Relaxed structures from a DFT study of interstitial H near the interface of amorphous Al2O3 on amorphous InGa3Zn2O8

They can include metastable forms and reference structures, such as a clean host or a free molecule. Learned potentials proposed many of the starting structures, and made any amorphous part.

A periodic cell (Al104Ga60HIn20O316Zn40, net moment 1 μB), relaxed in HSE06:
541
Lattice="11 11 0 -11 11 0 0 0 25.3497" pbc="T T T"
Ga -2.632 3.944 0.222
O -3.138 9.365 0.217
O 7.861 9.358 0.222
Ga -2.63 14.93 0.212
O 0.27 9.899 0.27
O 0.271 20.897 0.275
In 2.527 3.898 0.404
In 2.532 14.899 0.397
O -5.391 7.196 0.704
O 5.616 7.192 0.713
Zn -3.467 11.309 0.699
Zn 7.525 11.299 0.698
Zn -7.42 11.683 0.669
Zn 3.583 11.681 0.667
Ga -1.424 9.084 0.921
Ga -5.46 16.239 0.946
Ga 5.541 16.244 0.944
Ga -1.423 20.077 0.923
Ga 3.432 7.334 0.979
Ga 3.437 18.335 0.978
O -2.058 5.496 1.148
O 3.684 5.467 1.115
O -2.055 16.485 1.128
O 3.685 16.467 1.113
In -0.029 6.191 1.232
O 1.507 7.717 1.17
O -5.217 14.187 1.195
O 5.787 14.183 1.194
In -0.027 17.186 1.228
O 1.508 18.713 1.169
O -2.026 2.863 1.598
O -2.005 13.842 1.574
Zn -0.055 13.88 1.641
O 0.33 0.991 1.731
Zn -0.076 2.878 1.655
O -7.728 10.124 1.744
O 3.273 10.124 1.744
O 0.341 11.989 1.728
O -8.038 13.305 1.673
O 2.965 13.305 1.667
Zn -9.569 9.686 1.885
Zn 1.429 9.698 1.882
O -2.028 10.543 2.138
O 8.971 10.532 2.145
O 6.277 11.35 2.198
O -4.724 11.357 2.191
O 0.733 4.483 2.337
O -1.13 7.802 2.322
O 0.742 15.484 2.335
O -1.131 18.79 2.321
Ga -4.962 13.102 2.615
Ga 6.044 13.097 2.613
O -7.076 7.819 2.747
O 3.922 7.818 2.748
O -5.017 5.52 2.78
Zn -2.701 6.419 2.773
O -5.016 16.517 2.784
Zn -2.703 17.388 2.761
O -3.758 8.008 3.101
O 7.249 7.988 3.12
Ga -0.72 11.393 3.125
Ga 10.282 11.381 3.13
Zn -2.326 3.676 3.278
Ga -5.393 7.297 3.315
Ga 5.602 7.293 3.314
Zn -2.277 14.62 3.274
Ga -7.16 9.886 3.455
Ga 3.84 9.882 3.454
In -3.719 10.014 3.472
In 7.282 10.002 3.475
Ga -8.18 13.025 3.458
Ga 2.824 13.024 3.452
O 0.365 9.849 3.587
O 0.366 20.836 3.589
O 0.938 6.737 3.886
O -3.723 13.443 3.936
O 7.277 13.446 3.939
O -6.352 13.55 3.858
O 4.65 13.547 3.853
Zn -6.231 15.587 3.912
Zn 4.772 15.583 3.905
O 0.946 17.735 3.889
Ga -0.298 8.09 3.959
Ga -0.3 19.077 3.958
Ga 1.249 4.825 4.073
O -8.143 11.363 4.138
O 2.866 11.364 4.139
Ga 1.255 15.825 4.074
O -1.003 1.825 4.286
O -2.318 5.241 4.308
Zn 2.794 7.137 4.293
O -1.008 12.848 4.273
O -2.26 16.204 4.274
Zn 2.8 18.141 4.293
O 5.41 9.734 4.383
O -5.589 9.756 4.382
O 1.747 2.958 4.574
O 1.756 13.961 4.569
O 3.088 5.21 4.654
O 3.098 16.214 4.662
O -8.05 8.922 5.012
O 2.939 8.921 5.01
O -2.383 10.677 4.953
O 8.61 10.665 4.96
O -5.873 7.219 5.142
O 5.103 7.206 5.145
Zn -9.412 10.338 5.116
Zn 1.587 10.348 5.113
Ga -2.707 12.517 5.218
Ga 8.297 12.512 5.211
H -3.496 18.131 5.544
O -0.98 8.029 5.631
Ga -5.525 13.464 5.564
Ga 5.473 13.457 5.56
O -5.094 15.269 5.62
O 5.898 15.262 5.62
O -0.976 19.02 5.636
O 0.507 4.701 5.813
O 0.523 15.702 5.819
Zn -0.308 2.908 5.865
Zn -0.315 13.923 5.875
Ga 4.586 8.841 5.965
Ga -6.394 8.85 5.96
O -4.371 12.158 6.114
O 6.63 12.151 6.108
In -3.201 4.974 6.212
In -3.185 16.008 6.174
Zn 4.804 5.856 6.439
Zn 4.798 16.866 6.416
O -2.256 2.847 6.502
In 2.425 3.871 6.512
O -2.256 13.852 6.502
In 2.435 14.866 6.512
Zn -0.265 6.342 6.583
Zn -0.251 17.338 6.598
In -1.893 9.579 6.709
In 9.12 9.58 6.718
O 0.573 10.303 6.7
O 4.041 13.445 6.735
O -6.96 13.456 6.734
O 0.575 21.294 6.705
O -6.467 10.44 6.981
O 4.529 10.432 6.981
O -3.913 9.181 7.23
O 7.096 9.178 7.245
Ga -4.701 10.823 7.385
Ga 6.296 10.815 7.374
O 0.95 2.48 7.453
O -1.82 5.719 7.47
O 1.312 7.072 7.476
O 0.955 13.481 7.452
O -1.802 16.687 7.474
O 1.329 18.066 7.483
O 3.593 5.095 7.733
O -4.698 6.015 7.655
O 3.62 16.089 7.734
O -4.704 16.998 7.688
O -6.782 8.046 7.775
O 4.214 8.041 7.778
Ga 0.847 8.761 7.786
Zn -9.515 11.605 7.776
Zn 1.489 11.605 7.775
Ga 0.857 19.755 7.793
O -2.146 11.263 8.1
O 8.872 11.261 8.106
Ga -6.569 12.931 8.443
Ga 4.437 12.923 8.445
O -0.895 8.848 8.476
In -2.959 13.226 8.496
In 8.041 13.214 8.494
O -0.887 19.831 8.475
Zn 2.851 6.694 8.707
Ga -7.14 9.784 8.655
Ga 3.857 9.779 8.66
O -4.883 12.18 8.696
O 6.12 12.165 8.693
Zn 2.871 17.695 8.71
In -4.828 7.829 8.774
In 6.167 7.824 8.789
O -8.96 9.525 8.918
O 2.035 9.523 8.913
O -7.855 11.738 8.876
O 3.148 11.733 8.879
Ga 5.442 15.834 8.944
Ga -5.54 15.831 8.984
O -3.882 3.991 9.055
O -3.872 14.987 9.121
Ga 0.368 2.747 9.225
Zn -2.224 5.128 9.241
Ga 0.374 13.745 9.224
Zn -2.222 16.128 9.25
O -1.352 3.221 9.546
O -1.344 14.218 9.547
O -5.521 9.713 9.616
O 5.471 9.703 9.627
O 0.261 0.881 9.712
O 0.26 11.876 9.703
O -6.524 14.306 9.652
O 4.483 14.3 9.651
Ga -1.409 10.955 9.806
Ga 9.595 10.959 9.817
O 1.595 3.959 9.867
Ga -1.51 7.918 9.928
O 1.603 14.958 9.862
Ga -1.507 18.917 9.933
O -6.146 6.298 9.967
O 4.852 6.299 9.982
O -3.23 7.326 9.975
O -3.226 18.322 9.981
O -0.955 6.241 10.384
Zn 1.933 11.047 10.367
Zn -9.06 11.052 10.368
O -0.945 17.241 10.386
O 2.085 6.911 10.64
Zn 6.289 11.249 10.564
Zn -4.709 11.257 10.563
O -2.784 12.025 10.576
O 8.213 12.026 10.578
O 2.1 17.91 10.645
Ga 3.075 3.353 10.84
Ga 3.082 14.349 10.836
O -1.212 9.483 10.996
O -1.209 20.484 10.997
In 0.711 5.403 11.21
In 0.721 16.402 11.209
O -8.013 9.797 11.347
O 2.981 9.795 11.345
O -8.551 12.749 11.52
O 2.448 12.748 11.518
In -1.842 2.607 11.694
Zn -3.155 6.317 11.748
In -1.841 13.607 11.69
Ga 4.446 6.361 11.784
Zn -3.153 17.315 11.754
Ga 4.443 17.362 11.771
Ga 2.198 8.275 11.905
Ga 2.203 19.278 11.909
O 3.576 15.659 12.05
O -0.022 3.554 12.078
O -2.813 4.454 12.15
O 3.574 4.66 12.055
O -5.669 12.019 12.079
O 5.33 12.017 12.079
O -0.017 14.553 12.073
O -2.804 15.455 12.156
O -4.92 6.911 12.419
O 6.084 6.91 12.428
Zn -7.309 11.144 12.542
Zn 3.689 11.142 12.539
O -0.695 1.065 12.822
Ga 1.083 1.533 12.806
O -0.694 12.069 12.823
Ga 1.084 12.536 12.806
Ga -1.14 9.106 12.853
Ga -1.137 20.107 12.855
O 3.499 7.465 12.989
O -2.496 7.848 12.97
O 0.632 8.327 13.002
O 3.503 18.464 12.988
O -2.492 18.849 12.972
O 0.634 19.327 13.002
O 0.665 5.65 13.311
O 0.665 16.65 13.31
Ga -4.796 12.853 13.425
Ga 6.203 12.851 13.424
O -9.014 11.058 13.523
O 1.987 11.061 13.523
Ga -4.253 8.24 13.551
Ga 6.752 8.241 13.556
O -2.954 13.103 13.626
O 8.045 13.102 13.624
O -4.992 14.66 13.704
O 6.006 14.658 13.704
Al -3.166 4.09 13.841
Al 0.15 4.064 13.843
O -4.425 10.032 13.799
O 6.577 10.033 13.801
Zn -6.867 15.131 13.787
Al -3.163 15.089 13.844
Al 0.147 15.063 13.836
Zn 4.134 15.135 13.784
O 1.374 2.799 14.047
O 1.372 13.802 14.05
Al 0.723 7.068 14.289
Al 0.724 18.067 14.289
O -1.274 10.026 14.441
O 9.727 10.026 14.444
O -1.458 4.026 14.604
Ga -1.54 11.946 14.583
Ga 9.459 11.945 14.583
O -1.455 15.027 14.605
O -3.486 5.607 14.806
Al -7.236 7.502 14.83
Al 3.762 7.503 14.832
O -3.484 16.606 14.808
O 4.224 5.708 15.028
O 4.224 16.708 15.028
O -5.207 7.613 15.105
O 5.794 7.613 15.108
O -7.591 9.304 15.1
O 3.409 9.305 15.101
O -5.462 12.358 15.133
O 5.538 12.357 15.133
Al -8.953 10.476 15.158
Al 2.047 10.478 15.157
O 2.115 6.814 15.282
O -0.648 7.288 15.338
Al -4.5 10.84 15.333
Al 6.5 10.84 15.334
O 2.116 17.813 15.281
O -0.646 18.287 15.339
O 3.329 3.436 15.522
O 3.329 14.436 15.521
Al -5.103 5.794 15.637
Al -5.103 16.793 15.638
Al -2.207 6.499 15.741
Al -2.206 17.497 15.743
Al 1.511 2.518 15.823
Al 1.511 13.519 15.825
O -0.427 1.913 15.88
O 0.856 4.299 15.892
Al 2.559 5.136 15.866
Al -1.015 9.002 15.944
O -2.908 11.379 15.918
O 8.092 11.379 15.918
O -0.426 12.912 15.881
O 0.858 15.298 15.904
Al 2.561 16.136 15.867
Al -1.014 20.001 15.946
O 0.715 9.66 16.04
O 0.716 20.658 16.041
O -2.696 8.222 16.1
O -8.666 11.962 16.053
O 2.336 11.962 16.053
O -2.695 19.221 16.101
Al -6.166 13.703 16.177
Al 4.835 13.703 16.176
Al -1.131 3.573 16.385
Al -1.127 14.573 16.386
O -5.22 9.801 16.534
O 5.78 9.801 16.535
O -5.135 15.131 16.496
O 5.865 15.132 16.495
Al -4.365 8.216 16.749
Al 6.636 8.215 16.75
Al -6.885 9.356 16.745
Al 4.115 9.355 16.745
O -1.944 5.19 16.94
O -1.943 16.19 16.941
O -2.829 2.881 16.965
O -6.892 7.644 17.017
O 4.105 7.643 17.016
O -2.828 13.881 16.964
O -4.247 6.378 17.183
O -4.247 17.377 17.184
Al -3.611 4.429 17.367
Al -3.61 15.428 17.367
Al -2.942 12.219 17.48
Al 8.058 12.219 17.48
O 2.656 5.306 17.61
O -8.042 10.203 17.64
O 2.958 10.203 17.641
O 2.66 16.308 17.611
O -6.6 12.95 17.669
O 4.402 12.951 17.669
O 1.639 2.576 17.772
Al 1.208 9.632 17.771
O 1.64 13.575 17.774
Al 1.209 20.63 17.773
Al -8.226 12.033 17.914
Al 2.776 12.034 17.914
Al 2.937 6.977 18.148
O -0.719 9.13 18.108
Al 2.941 17.978 18.15
O -0.718 20.129 18.109
O -0.577 3.485 18.197
O 1.486 7.968 18.236
O -0.576 14.484 18.199
O 1.487 18.967 18.239
Al 1.277 4.345 18.337
O -4.366 11.623 18.337
O 6.634 11.622 18.337
Al 1.278 15.346 18.332
Al 0.026 1.817 18.529
O -4.067 8.537 18.476
O 6.933 8.536 18.477
O -1.535 11.832 18.479
O 9.464 11.831 18.479
Al 0.027 12.817 18.531
O 0.216 5.745 18.596
O -10.007 11.224 18.58
O 0.993 11.223 18.581
O 0.217 16.744 18.596
Al -3.657 6.837 18.939
Al -3.656 17.836 18.94
Al -1.44 5.074 18.952
Al -0.157 7.45 18.957
Al -1.438 16.073 18.953
Al -0.156 18.449 18.959
O -3.396 4.791 19.087
O -1.911 6.877 19.083
O -3.396 15.79 19.088
O -1.911 17.875 19.085
Al -5.768 12.557 19.214
Al 5.235 12.558 19.214
Al -1.441 10.267 19.339
Al 9.559 10.265 19.339
Al -4.528 10.065 19.395
Al 6.473 10.065 19.395
O -6.19 9.365 19.637
O 4.811 9.364 19.639
O -7.508 11.94 19.667
O 3.495 11.941 19.666
O 3.553 6.802 19.773
O 3.558 17.802 19.773
O 1.973 4.256 20.067
O -4.945 6.444 20.098
O 6.052 6.443 20.096
O -4.946 13.916 20.134
O 6.06 13.915 20.134
O 1.979 15.256 20.063
O 0.573 1.909 20.243
O -2.934 10.098 20.217
O 8.066 10.094 20.218
O 0.576 12.908 20.244
Al -9.917 11.162 20.472
Al 1.084 11.162 20.472
Al -4.765 15.703 20.526
Al 6.239 15.704 20.527
Al -6 7.842 20.624
Al 4.999 7.841 20.624
O -8.807 9.75 20.589
O 2.195 9.751 20.591
O -5.191 11.468 20.624
O 5.812 11.468 20.625
O -1.125 4.711 20.676
O 0.277 7.509 20.676
Al -7.13 10.474 20.671
Al 3.871 10.476 20.67
O -1.124 15.709 20.676
O 0.277 18.506 20.678
Al 3.031 5.502 20.818
O -0.462 10.337 20.767
Al 3.036 16.501 20.817
O -0.462 21.337 20.768
Al 1.396 3.043 21.242
Al 1.405 14.043 21.238
O 4.455 4.603 21.391
O 4.459 15.6 21.39
Al 0.132 5.838 21.527
Al 1.818 8.157 21.528
Al -4.337 12.821 21.481
Al 6.668 12.822 21.481
Al 0.137 16.833 21.53
Al 1.818 19.157 21.528
O -4.655 8.615 21.578
O 6.344 8.611 21.58
O 1.888 6.258 21.92
O -7.316 8.211 21.873
O 3.683 8.205 21.875
Al -3.295 9.588 21.879
Al 7.706 9.582 21.879
O 1.894 17.26 21.919
O -3.726 4.882 22.034
O -2.662 13.353 21.969
O 8.342 13.352 21.978
O -3.728 15.883 22.032
Al -2.037 4.224 22.146
Al -2.042 15.221 22.14
O 2.776 13.45 22.249
O -9.903 11.411 22.267
O 1.098 11.41 22.267
O -8.231 13.454 22.252
O 0.499 3.989 22.392
O 0.513 14.994 22.387
O -6.998 10.939 22.476
O 4.005 10.936 22.476
Al -0.282 10.186 22.582
Al -0.281 21.184 22.583
O -1.811 9.066 22.708
Al -6.782 14.387 22.656
Al 4.224 14.384 22.654
O -1.81 20.062 22.708
O -1.13 6.044 22.761
O -3.803 11.111 22.84
O 7.199 11.104 22.842
O 5.711 13.447 22.843
O -5.294 13.452 22.842
O -1.127 17.037 22.766
O 0.904 8.835 23.031
Al -8.433 11.826 23.037
Al 2.57 11.824 23.035
O 0.906 19.836 23.032
Al -4.346 5.777 23.439
O -5.912 6.41 23.42
O 5.087 6.408 23.428
Al -4.347 16.773 23.439
Al -1.671 7.484 23.538
Al -6.708 7.926 23.474
Al 4.291 7.924 23.475
Al -5.535 10.82 23.51
Al 5.467 10.815 23.51
Al -2.472 12.372 23.458
Al 8.526 12.361 23.461
Al -1.669 18.479 23.537
O -1.678 3.785 23.943
O -0.971 11.484 23.863
O 10.029 11.479 23.866
O -1.674 14.767 23.931
O -3.342 7.122 24.023
O -3.341 18.118 24.021
Al 0.088 3.971 24.065
O -5.535 9.157 24.126
O 5.465 9.153 24.128
Al 0.091 14.97 24.057
O -6.893 14.484 24.414
O 4.113 14.481 24.412
O 2.962 8.032 24.631
O 2.964 19.034 24.63
O 2.151 11.549 24.686
O -8.853 11.555 24.688
O -4.304 4.597 24.829
Al 1.126 8.397 24.773
Al -5.238 13.592 24.765
Al 5.767 13.587 24.766
O -4.304 15.591 24.826
Al 1.127 19.397 24.774
O -5.833 11.864 24.898
O 5.173 11.859 24.9
O -3.422 12.91 24.86
O 7.583 12.903 24.865
O 0.969 5.152 25.011
O -0.66 7.709 24.98
Al -4.35 8.199 25.047
Al 6.65 8.192 25.046
O 0.97 16.149 25.007
O -0.659 18.708 24.98
O 0.559 2.596 25.065
O 0.57 13.594 25.054
Al 0.437 0.753 25.216
Al 0.44 11.753 25.21
